Relaxed structures: amorphous SiO2/HfO2 with an oxide layer of 50% Sc and 50% Tl

Each slab has the added oxide between SiO2 below and HfO2 above. Learned potentials melted, quenched and relaxed it. DFT then relaxed only its middle, for up to 12 steps.

A slab (Hf24O104Sc4Si24Tl4), relaxed in r2SCAN:
160
Lattice="10.5 0 0 0 10.5 0 0 0 29" pbc="T T F"
O 3.676 7.601 5.224
O 5.307 5.463 5.44
O 3.082 10.198 5.358
O 2.122 2.226 5.521
O 2.661 4.949 5.515
O 0.123 4.007 5.716
O 5.762 9.239 5.731
Si 3.829 6.07 5.822
O 0.396 0.261 5.949
Si 4.127 9.036 5.903
O 7.866 4.524 5.973
O 7.292 7.121 5.965
O 8.358 9.813 6.028
Si 1.979 0.696 6.097
O 8.884 2.026 6.074
Si 1.704 3.715 6.078
Si 6.698 5.622 6.32
Si 9.169 3.607 6.398
Si 7.172 8.71 6.397
Si 9.377 0.523 6.527
O 3.804 6.419 7.404
O 4.008 9.13 7.52
O 2.336 0.606 7.692
O 1.901 3.538 7.68
O 6.119 5.39 7.872
O 9.402 3.874 7.983
O 7.287 8.563 8.031
O 9.405 0.626 8.153
O 8.967 6.445 8.267
O 9.901 8.589 8.408
Si 3.455 10.267 8.515
Si 4.685 5.792 8.595
Si 9.754 5.168 8.888
O 0.86 5.498 8.941
Si 8.414 7.812 8.942
O 4.608 0.813 9.038
Si 2.011 4.336 9.072
O 3.579 4.76 9.226
Si 9.612 9.898 9.283
O 2.884 9.443 9.781
O 5.146 6.703 9.853
O 8.428 8.915 10.202
O 1.562 3.463 10.363
O 9.226 5.012 10.384
O 0.098 10.493 10.387
Si 4.853 1.273 10.579
O 6.382 1.647 10.949
O 4.088 2.674 10.886
Si 3.264 9.361 11.355
Si 4.902 6.679 11.466
O 4.33 0.088 11.579
O 3.941 7.951 11.796
Si 0.571 0.035 11.946
Si 1.294 3.118 11.931
Si 9.094 4.607 11.933
O 4.208 5.268 11.876
O 7.817 3.628 11.975
O 1.086 1.557 12.172
Si 4.092 3.689 12.151
O 6.299 6.702 12.237
O 1.892 9.582 12.171
Si 6.82 2.427 12.319
O 10.485 3.936 12.434
O 2.62 3.526 12.822
O 8.76 5.906 12.806
O 9.903 10.133 12.93
O 5.436 3.19 13.028
O 7.451 1.422 13.331
Si 7.416 6.614 13.439
Sc 8.082 10.064 13.662
O 7.795 8.121 13.803
O 6.948 5.639 14.68
O 6.673 10.348 15.189
Sc 6.017 3.779 15.331
O 5.365 7.764 15.495
Tl 2.943 6.861 15.712
Tl 10.056 10.298 15.944
Tl 2.985 0.585 16.007
Tl 10.018 6.634 16.008
Si 6.164 9.057 16.033
O 4.876 2.349 16.316
O 7.55 2.994 16.299
O 1.023 8.642 16.532
Sc 6.467 6.419 16.618
O 7.601 8.434 16.631
Sc 6.525 1.298 16.744
O 5.092 4.913 16.678
O 5.053 9.768 17.024
O 2.639 2.222 18.111
O 7.254 5.36 18.129
O 9.918 2.28 18.239
Hf 4.366 3.425 18.204
O 2.928 7.469 18.241
O 7.019 0.114 18.307
O 2.691 4.734 18.273
O 10 4.81 18.315
O 9.747 7.524 18.326
O 6.18 7.673 18.439
O 2.762 10.015 18.417
O 9.857 10.018 18.358
O 6.348 2.665 18.494
Hf 8.238 3.543 18.509
Hf 1.078 8.685 18.566
Hf 8.124 8.77 18.705
Hf 1.064 3.466 18.756
Hf 4.431 8.731 18.769
Hf 2.888 6.075 19.825
Hf 2.794 0.906 19.866
Hf 9.846 0.885 19.876
Hf 6.406 1.123 19.946
O 4.48 2.023 19.854
O 4.746 4.728 19.945
Hf 6.391 6.145 19.887
Hf 9.815 6.138 19.873
O 1.125 7.188 19.994
O 8.193 2.11 20.093
O 1.097 2.031 20.185
O 4.542 7.246 20.235
O 8.081 7.314 20.172
O 8.153 4.718 20.328
O 1.071 9.976 20.316
O 4.716 10.036 20.276
O 1.132 4.703 20.363
O 8.166 10.01 20.383
O 2.888 0.615 21.986
O 6.388 0.618 21.98
O 9.879 0.617 21.983
O 2.89 5.866 21.99
O 6.392 5.869 21.992
O 9.881 5.867 21.994
O 2.893 3.337 22.179
O 6.389 3.34 22.184
O 9.888 3.341 22.182
O 2.891 8.587 22.182
O 6.394 8.587 22.185
O 9.89 8.587 22.182
Hf 1.141 4.454 22.471
Hf 4.641 4.454 22.473
Hf 8.139 4.457 22.476
Hf 1.14 9.702 22.467
Hf 4.643 9.701 22.466
Hf 8.141 9.703 22.466
Hf 2.89 1.865 23.569
Hf 6.389 1.863 23.569
Hf 9.887 1.866 23.568
Hf 2.892 7.117 23.574
Hf 6.393 7.116 23.579
Hf 9.89 7.117 23.578
O 1.133 0.57 23.939
O 4.643 0.567 23.939
O 8.136 0.57 23.94
O 1.142 5.82 23.946
O 4.641 5.819 23.948
O 1.141 3.01 23.991
O 4.638 3.01 23.998
O 8.139 3.012 23.998
O 8.138 5.82 23.956
O 1.141 8.263 23.996
O 4.641 8.262 23.996
O 8.143 8.265 24

A slab (Hf24O104Sc4Si24Tl4), relaxed in r2SCAN:
160
Lattice="10.5 0 0 0 10.5 0 0 0 29" pbc="T T F"
O 2.317 4.683 5.292
O 4.77 3.497 5.485
O 10.159 4.002 5.454
O 4.715 6.122 5.562
O 7.372 3.883 5.844
Si 3.841 4.795 5.884
O 1.594 2.268 6.065
Si 1.159 3.825 6.08
O 6.919 7.622 6.096
O 6.469 1.469 6.317
O 2.811 0.039 6.438
Si 6.066 3.047 6.368
Si 8.874 3.632 6.405
O 8.157 9.908 6.438
Si 5.41 7.195 6.572
O 4.389 8.449 6.64
O 8.982 2.022 6.699
O 9.612 7.793 6.852
Si 7.846 0.887 6.995
Si 8.081 8.376 6.98
Si 2.26 1.358 7.214
Si 3.17 9.232 7.331
O 3.602 4.779 7.483
O 1.856 8.238 7.498
O 1.033 4.197 7.667
O 8.996 4.578 7.728
O 5.712 3.369 7.94
O 3.384 2.216 8.026
Si 0.318 7.854 7.973
O 5.585 6.609 8.087
O 1.217 0.791 8.317
Si 4.162 3.597 8.425
O 7.567 8.204 8.539
O 7.768 0.681 8.58
Si 10.361 4.846 8.581
O 0.245 6.421 8.747
O 3.718 9.927 8.707
O 10.392 9.069 8.949
Si 6.401 7.292 9.281
Si 0.551 10.448 9.503
Si 7.031 1.394 9.887
O 5.57 0.682 9.978
O 6.986 3.039 10.015
O 4.567 4.1 9.955
O 10.267 4.133 9.999
O 9.952 0.88 10.149
O 6.711 5.908 10.124
O 5.525 8.421 10.067
Si 4.666 9.83 10.053
Si 6.153 4.372 10.504
O 1.553 10.012 10.652
O 7.763 1 11.272
O 3.883 9.872 11.479
Si 9.358 1.067 11.639
Tl 9.5 7.583 11.585
Si 10.227 4.04 11.651
O 8.816 4.81 12.024
Si 2.338 9.526 11.965
O 9.947 2.495 12.13
O 6.254 4.401 12.137
Tl 3.191 5.423 12.103
O 2.148 7.931 12.226
O 1.009 4.7 12.256
O 9.621 10.41 12.694
Si 7.614 4.55 13.104
Tl 5.923 1.41 13.303
O 1.722 10.111 13.351
O 10.288 7.302 13.832
O 7.758 3.206 13.971
O 7.614 5.825 14.112
Hf 1.722 7.943 14.252
Sc 0.023 0.096 14.509
O 2.686 3.567 14.63
O 10.279 4.428 14.706
O 2.04 6.041 14.716
O 3.45 8.721 14.839
Si 1.399 4.564 14.988
Tl 4.98 6.744 14.99
O 8.535 0.763 15.208
O 4.12 1.476 15.213
Hf 9.033 6.764 15.18
O 8.351 8.608 15.212
O 6.111 9.935 15.307
Sc 9.069 2.876 15.442
O 0.418 1.719 15.684
Si 3.815 2.994 15.698
O 0.662 9.023 15.705
Si 7.674 9.989 15.729
O 5.099 3.964 15.929
Hf 4.201 10.13 16.027
O 1.337 4.275 16.592
O 8.08 3.638 17.109
O 9.723 6.392 17.058
O 3.161 2.759 17.207
O 4.375 7.943 17.184
O 2.472 10.423 17.285
O 7.744 9.93 17.364
Hf 1.3 1.772 17.502
O 7.026 6.68 17.479
Hf 6.228 4.625 17.565
O 1.842 7.026 17.671
Hf 1.021 8.91 17.736
O 5.088 10.474 17.809
Hf 0.792 5.351 18.094
Sc 6.049 8.67 18.058
O 0.045 0.276 18.207
O 0.111 3.06 18.45
O 4.549 5.369 18.457
O 5.572 3.066 18.638
O 9.911 8.392 18.818
Hf 8.549 6.791 18.875
Hf 3.567 7.098 18.89
Hf 8.763 3.412 19.074
Hf 3.746 3.471 19.088
Hf 8.804 10.217 19.055
Sc 3.643 10.296 19.151
O 2.546 1.696 19.439
O 7.374 4.997 19.438
O 9.822 5.269 19.409
O 8.02 1.566 19.477
O 2.281 5.057 19.486
O 2.221 8.777 19.458
O 4.809 8.525 19.587
O 7.535 8.571 19.552
O 3.491 3.364 21.176
O 8.742 3.361 21.179
O 3.486 6.872 21.174
O 8.738 6.861 21.178
O 3.493 10.363 21.171
O 8.744 10.356 21.179
O 0.966 3.364 21.367
O 6.218 3.363 21.373
O 0.962 6.865 21.367
O 6.213 6.863 21.37
O 0.967 10.364 21.366
O 6.218 10.362 21.372
Hf 2.083 1.614 21.657
Hf 7.333 1.612 21.665
Hf 2.08 5.116 21.658
Hf 7.33 5.114 21.663
Hf 2.082 8.614 21.655
Hf 7.332 8.612 21.663
Hf 4.746 3.362 22.76
Hf 9.998 3.361 22.76
Hf 4.743 6.864 22.758
Hf 9.996 6.862 22.759
Hf 4.746 10.361 22.757
Hf 10.001 10.36 22.759
O 3.454 1.615 23.128
O 8.707 1.614 23.134
O 3.451 5.118 23.129
O 8.704 5.114 23.133
O 3.453 8.619 23.129
O 8.704 8.612 23.136
O 0.647 1.611 23.18
O 5.895 1.612 23.186
O 0.645 5.113 23.183
O 5.891 5.113 23.186
O 0.646 8.613 23.182
O 5.894 8.611 23.185

A slab (Hf24O104Sc4Si24Tl4), relaxed in r2SCAN:
160
Lattice="10.5 0 0 0 10.5 0 0 0 29" pbc="T T F"
O 1.498 8.148 5.161
O 4.139 8.991 5.291
O 9.318 9.075 5.263
O 6.758 9.815 5.531
O 3.448 6.298 5.581
Si 2.994 7.885 5.764
Si 0.307 8.926 5.952
O 0.81 10.486 6.056
Si 5.265 9.789 6.217
Si 8.231 9.89 6.189
O 5.073 0.924 6.391
O 8.931 0.849 6.581
O 4.364 3.748 6.622
O 0.397 2.699 6.833
Si 3.603 5.219 6.842
Si 0.012 1.104 6.944
Si 4.455 2.186 7.229
O 2.082 4.79 7.272
O 2.952 1.601 7.427
O 2.825 8.132 7.372
O 10.45 8.149 7.371
O 5.263 8.869 7.595
O 8.076 9.159 7.622
Si 1.056 3.74 7.942
O 4.382 6.175 7.95
O 8.307 6.559 8.042
Si 4.171 7.804 8.23
Si 9.045 8.014 8.2
O 0.596 0.721 8.442
O 5.297 2.321 8.627
O 6.665 4.502 8.743
O 10.365 4.466 8.749
Si 2.056 1.378 8.76
O 1.788 2.93 9.171
Si 7.574 5.753 9.283
Si 5.787 3.459 9.635
O 4.13 8.275 9.743
O 9.345 8.311 9.744
O 2.877 0.605 9.881
O 6.577 6.665 10.182
O 4.487 4.133 10.38
Si 10.129 4.578 10.369
O 8.674 5.281 10.381
O 6.589 2.688 10.815
O 0.757 5.493 11.084
O 9.998 3.18 11.219
Si 3.862 8.294 11.323
Si 9.022 8.704 11.257
Si 2.938 0.689 11.491
O 2.558 7.366 11.463
O 7.449 8.62 11.617
O 9.519 10.2 11.627
Si 6.606 7.206 11.733
O 3.44 2.178 11.935
Si 3.947 3.747 11.868
O 3.728 9.825 11.894
O 1.471 0.564 12.091
Si 1.845 6.078 12.131
O 5.088 7.634 12.13
O 9.834 7.659 12.177
Si 6.481 2.646 12.44
O 2.89 4.838 12.411
Si 0.086 0.167 12.758
Si 9.56 3.028 12.803
O 7.208 6.246 12.833
O 5.256 3.71 12.867
O 7.928 3.124 12.964
O 5.947 1.33 13.175
O 9.982 1.538 13.397
O 1.294 6.742 13.52
O 10.088 4.266 13.649
Si 0.013 7.773 13.658
O 0.326 9.409 13.795
Sc 8.553 5.534 14.133
Tl 7.229 10.082 14.257
O 9.527 7.215 14.771
Sc 4.836 2.133 14.886
O 3.246 1.243 15.625
O 7.815 4.593 15.615
Tl 4.462 8.163 15.748
O 4.65 3.967 15.781
O 6.32 1.382 15.914
Tl 9.859 10.373 16.673
Sc 6.362 4.697 16.818
Tl 9.524 3.231 16.868
O 2.858 6.49 17.026
O 6.071 6.685 16.967
Hf 3.264 4.583 17.101
Hf 2.937 0.794 17.525
Hf 6.404 1.163 17.87
O 3.247 9.37 17.943
O 4.478 2.018 18.053
O 1.797 3.75 18.098
O 5.801 9.675 18.068
O 1.103 0.875 18.175
O 7.227 3.442 18.234
O 8.25 0.842 18.364
O 8.247 8.743 18.416
O 4.626 4.684 18.463
Hf 6.58 7.537 18.648
O 0.763 8.766 18.559
O 8.318 6.054 18.65
Hf 2.442 7.506 18.741
O 0.687 6.157 18.849
Hf 9.723 7.497 18.965
O 4.537 7.48 19.267
O 3.139 0.696 19.882
Hf 1.223 4.506 19.908
Hf 7.803 4.485 19.891
Hf 4.584 9.598 19.855
O 5.997 0.82 20.011
Hf 8.121 10.183 20.036
Hf 1.142 10.31 19.955
Sc 4.487 2.249 20.075
O 2.66 6.029 20.201
O 6.485 6.107 20.186
O 9.76 3.913 20.332
Hf 4.594 5.488 20.283
O 9.876 0.522 20.386
O 2.65 8.777 20.507
O 6.416 8.792 20.523
O 2.917 3.48 20.583
O 6.027 3.595 20.597
O 9.579 8.454 20.618
O 1.017 4.713 22.182
O 4.517 4.709 22.185
O 7.999 4.712 22.187
O 1.016 9.964 22.188
O 4.501 9.957 22.182
O 8.02 9.958 22.187
O 1.011 2.19 22.385
O 4.51 2.18 22.369
O 8.005 2.186 22.375
O 1.016 7.436 22.374
O 4.514 7.432 22.377
O 8.017 7.436 22.384
Hf 2.764 3.303 22.666
Hf 6.256 3.305 22.67
Hf 9.758 3.301 22.668
Hf 6.263 8.547 22.666
Hf 2.764 8.554 22.668
Hf 9.767 8.555 22.674
Hf 1.012 0.717 23.771
Hf 4.508 0.716 23.763
Hf 8.008 0.719 23.765
Hf 1.016 5.97 23.765
Hf 4.513 5.966 23.769
Hf 8.012 5.965 23.771
O 2.765 4.676 24.137
O 6.258 4.674 24.148
O 9.761 4.676 24.134
O 2.76 9.925 24.143
O 6.258 9.925 24.13
O 9.765 9.927 24.145
O 2.765 1.868 24.194
O 6.255 1.866 24.194
O 9.754 1.867 24.193
O 2.763 7.118 24.195
O 6.262 7.116 24.196
O 9.768 7.116 24.197

A slab (Hf24O104Sc4Si24Tl4), relaxed in r2SCAN:
160
Lattice="10.5 0 0 0 10.5 0 0 0 29" pbc="T T F"
O 9.98 6.447 5.199
O 8.835 9.25 5.22
O 1.002 4.284 5.545
O 8.344 1.584 5.626
Si 9.176 7.733 5.837
O 8.813 4.104 5.94
O 4.013 0.08 6.001
O 3.7 4.014 5.963
Si 10.143 5.045 6.039
O 7.734 7.048 6.03
O 5.351 8.254 5.993
Si 8.335 0.041 6.149
O 2.123 1.965 6.066
O 6.27 3.27 6.211
Si 2.203 3.553 6.371
O 1.362 9.98 6.424
Si 7.845 2.907 6.462
O 6.756 10.362 6.488
O 5.545 5.747 6.581
Si 5.262 9.753 6.617
Si 2.582 0.539 6.653
Si 6.294 7.138 6.71
Si 5.084 4.227 6.779
O 10.095 8.07 7.134
O 9.394 0.018 7.404
Si 0.196 9.522 7.49
O 10.331 5.324 7.642
O 1.98 3.914 7.959
O 7.871 2.614 8.077
O 4.989 9.603 8.204
O 2.798 0.661 8.252
O 4.756 4.007 8.348
O 6.611 7.559 8.258
Si 0.583 4.335 8.688
O 10.26 2.956 8.861
O 0.914 9.46 8.938
Si 5.829 8.626 9.245
Si 8.757 2.919 9.447
Si 2.013 0.015 9.53
Si 4.38 4.176 9.865
O 8.192 4.374 9.929
O 0.677 5.199 10.01
O 3.281 5.306 10.143
O 7.144 9.098 10.101
O 1.494 1.358 10.318
O 3.833 2.712 10.301
O 4.834 8.172 10.465
O 2.823 9.698 10.646
O 5.669 4.633 10.689
O 8.928 2.084 10.845
O 9.571 8.197 10.938
Si 7.184 4.953 11.041
Si 1.921 5.231 11.026
Si 2.488 2.351 11.11
O 7.395 6.563 11.139
Si 7.932 8.094 11.1
Si 3.944 8.997 11.585
O 1.898 3.727 11.68
O 1.785 6.414 12.007
O 9.884 0.091 12.16
O 4.873 10.201 12.246
O 3.018 1.533 12.411
Si 9.511 1.656 12.357
Si 9.669 9.039 12.364
O 5.658 2.178 12.549
O 7.404 4.211 12.484
O 8.022 8.759 12.63
O 3.399 8.222 12.884
Si 4.527 1.104 12.983
O 0.295 2.204 13.178
O 8.184 1.857 13.317
Si 6.913 2.872 13.317
O 0.134 8.45 13.508
Tl 8.87 6.274 13.755
Sc 1.777 7.209 13.768
Sc 2.042 1.936 14.3
O 0.637 5.599 14.291
O 4.112 1.216 14.533
O 6.435 3.28 14.814
Tl 4.909 8.346 14.851
O 2.434 3.678 15.27
O 2.647 7.204 15.675
Tl 10.14 9.879 15.678
Hf 0.478 4.446 15.832
Sc 4.357 3.999 15.948
O 1.631 0.966 15.961
O 9.458 3.067 15.959
O 5.972 5.493 16.105
Sc 7.722 4.314 16.177
O 9.268 5.721 16.159
Tl 6.112 0.829 16.568
O 4.003 2.692 17.482
O 3.894 5.283 17.452
O 0.904 5.573 17.488
O 7.513 2.867 17.629
Hf 2.524 6.865 17.613
O 0.619 8.129 17.623
O 0.773 3.066 17.695
O 4.361 7.918 17.716
O 7.616 7.906 17.677
Hf 2.222 1.563 17.773
Hf 9.396 1.928 17.797
Hf 5.94 6.526 17.844
O 8.412 0.2 18.018
O 7.724 5.428 18.018
Hf 9.435 6.721 17.958
O 0.421 0.635 18.507
O 2.79 10.347 18.638
O 5.839 10.368 18.938
Hf 4.077 3.98 19.21
Hf 0.825 9.306 19.222
Hf 7.558 9.296 19.154
Hf 7.403 3.946 19.347
Hf 0.835 4.336 19.324
Hf 4.32 9.196 19.287
O 5.693 5.238 19.355
O 2.515 5.324 19.511
O 9.734 5.53 19.49
O 9.3 2.813 19.62
O 2.418 8.035 19.646
O 9.458 8.323 19.633
O 2.413 2.687 19.691
O 5.825 2.784 19.79
O 5.978 7.914 19.758
O 0.662 3.92 21.367
O 4.161 3.918 21.37
O 7.665 3.923 21.373
O 0.667 9.169 21.38
O 4.176 9.172 21.378
O 7.671 9.174 21.383
O 0.667 1.395 21.561
O 4.167 1.396 21.568
O 7.667 1.399 21.574
O 0.667 6.648 21.566
O 4.167 6.649 21.565
O 7.667 6.649 21.573
Hf 2.416 2.513 21.852
Hf 5.916 2.514 21.859
Hf 9.418 2.514 21.855
Hf 2.418 7.764 21.86
Hf 5.918 7.766 21.864
Hf 9.418 7.768 21.865
Hf 0.665 5.178 22.95
Hf 4.163 5.178 22.952
Hf 7.665 5.179 22.957
Hf 0.669 10.432 22.957
Hf 4.168 10.43 22.959
Hf 7.668 10.432 22.964
O 2.414 3.889 23.32
O 5.914 3.889 23.326
O 9.416 3.89 23.324
O 2.42 9.14 23.329
O 5.919 9.142 23.334
O 9.419 9.141 23.337
O 2.415 1.082 23.383
O 5.915 1.081 23.388
O 9.422 1.083 23.385
O 2.416 6.328 23.381
O 5.913 6.328 23.388
O 9.418 6.329 23.385

A slab (Hf24O104Sc4Si24Tl4), relaxed in r2SCAN:
160
Lattice="10.5 0 0 0 10.5 0 0 0 29" pbc="T T F"
O 6.786 10.088 5.271
O 1.712 0.873 5.399
O 9.535 0.22 5.476
O 4.285 0.281 5.464
O 4.627 8.132 5.53
O 7.779 2.079 5.83
O 3.583 2.873 5.823
O 4.343 5.45 5.778
O 2.183 6.984 5.846
Si 5.308 9.598 5.882
Si 8.001 0.454 6.009
Si 3.167 1.306 6.032
Si 0.483 0.132 6.211
Si 3.774 6.914 6.242
O 9.868 6.897 6.155
O 8.024 4.979 6.422
O 0.832 9.074 6.484
Si 4.42 4.039 6.606
Si 0.841 7.464 6.633
Si 7.532 3.424 6.754
O 5.934 3.531 6.812
Si 8.569 6.41 7.045
O 7.524 7.674 7.286
O 5.565 9.463 7.479
O 7.997 10.326 7.538
O 3.092 1.121 7.637
O 0.487 0.898 7.658
O 3.866 6.94 7.886
Si 7.041 9.083 8.04
O 8.294 2.97 8.105
O 3.903 4.361 8.12
O 1.005 6.893 8.157
Si 1.804 0.98 8.602
O 9.058 6.115 8.555
Si 3.947 5.738 8.993
Si 10.347 6.805 9.287
O 1.895 10.036 9.318
O 6.886 9.056 9.614
Si 8.606 2.742 9.671
O 10.294 8.362 9.737
O 1.747 2.092 9.76
O 10.044 3.458 9.868
O 5.276 6.02 9.891
O 2.758 5.614 10.05
O 8.729 1.187 10.166
Tl 5.147 1.115 10.307
Si 1.043 9.191 10.408
O 7.415 3.455 10.538
O 0.25 5.968 10.597
Si 0.687 2.783 10.801
O 2.206 8.242 11.017
Si 1.65 5.446 11.197
Si 7.143 8.975 11.224
Si 5.64 6.406 11.438
O 0.392 10.142 11.509
Si 9.434 0.495 11.556
O 1.536 3.897 11.604
O 6.917 7.391 11.553
O 8.592 9.518 11.556
O 10.443 1.895 11.884
O 6.068 9.928 11.995
Si 6.874 3.614 12.073
O 6.011 5.004 12.19
O 4.401 7.186 12.156
Si 2.849 7.65 12.386
O 5.978 2.345 12.509
O 2.063 6.211 12.563
O 8.511 1.01 12.901
O 8.167 3.684 13.093
O 2.57 8.643 13.591
Hf 6.512 0.357 13.799
Si 8.69 2.348 13.866
Tl 3.955 3.183 13.896
O 4.795 0.803 14.591
O 10.068 7.788 14.655
O 10.004 2.521 14.761
Tl 0.223 5.345 14.752
O 7.112 9.289 14.785
O 7.61 1.788 15.003
Hf 1.166 9.132 14.995
O 9.9 10.12 15.493
Tl 5.115 7.229 15.59
Hf 8.62 8.38 15.811
O 1.988 0.244 15.999
O 5.135 4.555 15.997
O 1.8 7.865 16.261
Sc 3.993 0.552 16.356
Hf 9.473 1.35 16.363
O 7.732 6.542 16.487
O 1.706 4.716 16.925
Sc 6.808 4.369 16.989
Sc 3.602 4.458 17.303
O 5.574 0.081 17.532
O 8.273 2.695 17.543
O 8.334 10.424 17.494
O 3.361 2.204 17.568
O 9.669 4.98 17.683
O 9.401 8.096 17.666
O 3.741 6.521 17.784
O 3.303 9.659 17.869
O 0.096 1.616 17.971
Sc 1.852 0.703 18.149
O 5.833 2.964 18.131
Si 0.731 5.016 18.184
Hf 2.097 7.921 18.199
Hf 6.969 1.245 18.336
O 6.482 5.645 18.537
Hf 8.426 6.429 18.525
O 0.928 6.466 18.85
O 0.84 9.513 18.854
O 5.835 8.192 19.235
Hf 9.384 9.573 19.161
Hf 9.531 3.011 19.341
O 0.831 3.847 19.311
Hf 4.357 2.494 19.433
Hf 4.666 9.729 19.387
O 3.854 4.465 19.453
Hf 4.856 6.474 19.45
O 8.531 1.049 19.799
O 3.046 0.959 19.856
O 5.728 0.988 19.909
O 8.417 4.546 19.862
O 3.324 8.015 19.895
O 8.432 7.981 19.894
O 9.635 2.748 21.508
O 4.384 2.752 21.512
O 9.633 6.247 21.509
O 4.385 6.251 21.511
O 4.384 9.749 21.511
O 9.633 9.747 21.509
O 1.856 2.748 21.707
O 7.106 2.748 21.706
O 7.105 6.248 21.704
O 1.856 6.25 21.706
O 7.105 9.748 21.704
O 1.856 9.75 21.706
Hf 2.968 1 21.995
Hf 8.218 0.998 21.991
Hf 2.969 4.501 21.995
Hf 8.219 4.498 21.991
Hf 2.97 8 21.994
Hf 8.218 7.999 21.991
Hf 0.381 2.748 23.095
Hf 5.633 2.748 23.096
Hf 0.381 6.247 23.094
Hf 5.632 6.247 23.095
Hf 0.382 9.747 23.095
Hf 5.632 9.747 23.096
O 1.527 0.998 23.519
O 4.335 1.001 23.469
O 6.777 0.998 23.517
O 9.584 1.001 23.466
O 1.525 4.498 23.517
O 4.335 4.505 23.471
O 6.777 4.497 23.517
O 9.585 4.5 23.467
O 1.527 7.999 23.519
O 4.335 8.001 23.47
O 6.778 7.997 23.515
O 9.584 7.999 23.466

A slab (Hf24O104Sc4Si24Tl4), relaxed in r2SCAN:
160
Lattice="10.5 0 0 0 10.5 0 0 0 29" pbc="T T F"
O 10.209 9.089 5.431
O 7.659 10.104 5.422
O 9.969 1.146 5.519
O 5.818 1.536 5.536
O 5.078 9.391 5.497
O 4.571 6.675 5.613
O 2.568 8.235 5.632
O 1.618 2.688 5.782
Si 6.171 0 5.998
O 4.926 4.071 5.983
O 2.42 5.132 6.023
Si 9.177 10.267 5.952
Si 4.148 8.184 6.086
Si 1.2 8.951 6.146
O 7.561 3.459 6.171
O 1.77 10.483 6.158
Si 0.911 1.338 6.288
Si 6.017 2.934 6.376
Si 4.015 5.354 6.401
Si 1.333 4.062 6.617
O 10.188 4.301 6.623
Si 8.727 3.839 7.261
O 0.701 8.116 7.45
O 6.209 0.022 7.628
O 9.097 10.41 7.592
O 4.386 8.223 7.709
O 0.667 1.459 7.888
O 5.759 2.565 7.946
O 4.184 5.686 8.01
O 1.819 3.884 8.138
O 8.077 5.046 8.122
O 8.884 2.545 8.234
Si 9.695 1.157 8.478
Si 5.887 1.155 8.737
Si 4.749 7.035 8.769
O 6.361 6.863 8.979
Si 0.97 7.788 8.985
O 1.886 6.385 9.062
Si 7.22 5.552 9.419
O 9.991 7.216 9.43
Si 2.119 4.79 9.458
O 4.528 1.364 9.666
O 1.504 9.01 9.818
O 6.953 0.818 9.944
O 9.861 0.751 10.013
O 3.465 3.999 9.986
O 4.031 7.435 10.113
O 6.804 4.423 10.385
Si 3.686 2.491 10.589
O 1.134 4.681 10.772
O 2.354 1.672 10.88
O 7.933 6.768 10.948
Si 9.494 7.4 10.93
Sc 2.241 10.242 11.132
O 9.303 8.937 11.243
O 6.651 9.095 11.395
Si 9.748 10.473 11.434
Si 6.95 0.188 11.455
Si 3.848 7.479 11.721
Tl 8.591 3.604 11.863
O 0.011 6.733 11.971
Si 6.831 7.61 12.019
O 8.396 0.584 12.113
O 4.369 2.794 12.057
Si 1.241 5.629 12.103
O 2.692 6.406 12.137
O 5.355 6.982 12.179
O 3.426 8.969 12.166
O 0.598 0.01 12.267
O 5.895 0.801 12.497
Si 5.444 2.24 13.116
O 6.618 3.317 13.4
O 7.617 7.508 13.41
O 0.947 4.899 13.477
Tl 2.055 10.423 14.524
O 4.94 1.927 14.655
Tl 2.134 3.424 14.693
Tl 0.422 7.091 15.007
O 5.145 6.913 15.077
Hf 7.09 7.243 15.318
Sc 6.498 3.494 15.411
O 7.469 5.252 15.694
O 3.008 8.476 15.723
O 2.823 5.704 15.791
O 6.91 9.197 15.816
Sc 5.833 0.411 15.923
O 7.314 1.806 15.949
Si 3.758 7.045 15.853
O 8.764 7.337 16.749
O 4.126 0.459 17.286
O 3.987 7.038 17.508
O 1.508 0.211 17.604
O 9.121 0.183 17.584
O 1.39 3.628 17.619
O 3.889 3.618 17.588
O 9.07 3.642 17.608
O 6.54 3.716 17.583
O 6.573 7.123 17.628
O 1.413 7.136 17.656
O 6.624 0.207 17.799
Hf 7.885 5.396 17.766
Sc 2.65 8.93 17.802
Hf 7.899 8.98 17.8
Hf 7.99 1.914 17.947
Hf 2.68 5.321 17.911
Hf 2.733 1.93 17.99
Hf 0.083 0.139 19.076
Hf 0.009 3.688 19.099
O 9.455 5.609 19.055
O 9.443 8.779 19.139
Hf 5.222 0.172 19.199
Hf 5.28 3.686 19.164
Hf 0.191 7.204 19.199
Hf 5.296 7.174 19.159
O 4.162 8.95 19.181
O 9.489 1.902 19.387
O 4.143 5.427 19.382
O 4.123 1.897 19.465
O 1.468 1.914 19.589
O 6.699 1.995 19.594
O 1.438 5.371 19.606
O 6.711 5.392 19.559
O 6.705 8.888 19.573
O 1.448 8.954 19.6
O 0.307 0.173 21.262
O 5.558 0.172 21.264
O 0.304 3.668 21.259
O 5.555 3.671 21.264
O 0.309 7.171 21.262
O 5.558 7.169 21.263
O 2.835 0.17 21.46
O 8.084 0.17 21.466
O 2.833 3.671 21.462
O 8.083 3.669 21.459
O 2.836 7.169 21.46
O 8.086 7.17 21.457
Hf 1.722 1.919 21.745
Hf 6.972 1.92 21.749
Hf 1.722 5.42 21.746
Hf 6.971 5.42 21.746
Hf 1.724 8.92 21.746
Hf 6.973 8.919 21.748
Hf 4.309 0.17 22.849
Hf 9.559 3.668 22.847
Hf 4.31 7.168 22.85
Hf 9.558 7.168 22.847
Hf 9.562 0.169 22.851
Hf 4.307 3.669 22.851
O 0.357 1.921 23.219
O 5.605 1.921 23.221
O 0.354 5.419 23.217
O 5.605 5.418 23.22
O 0.356 8.921 23.218
O 5.606 8.918 23.22
O 3.164 1.92 23.273
O 8.416 1.921 23.275
O 3.163 5.42 23.275
O 8.414 5.42 23.27
O 3.165 8.92 23.272
O 8.415 8.917 23.274
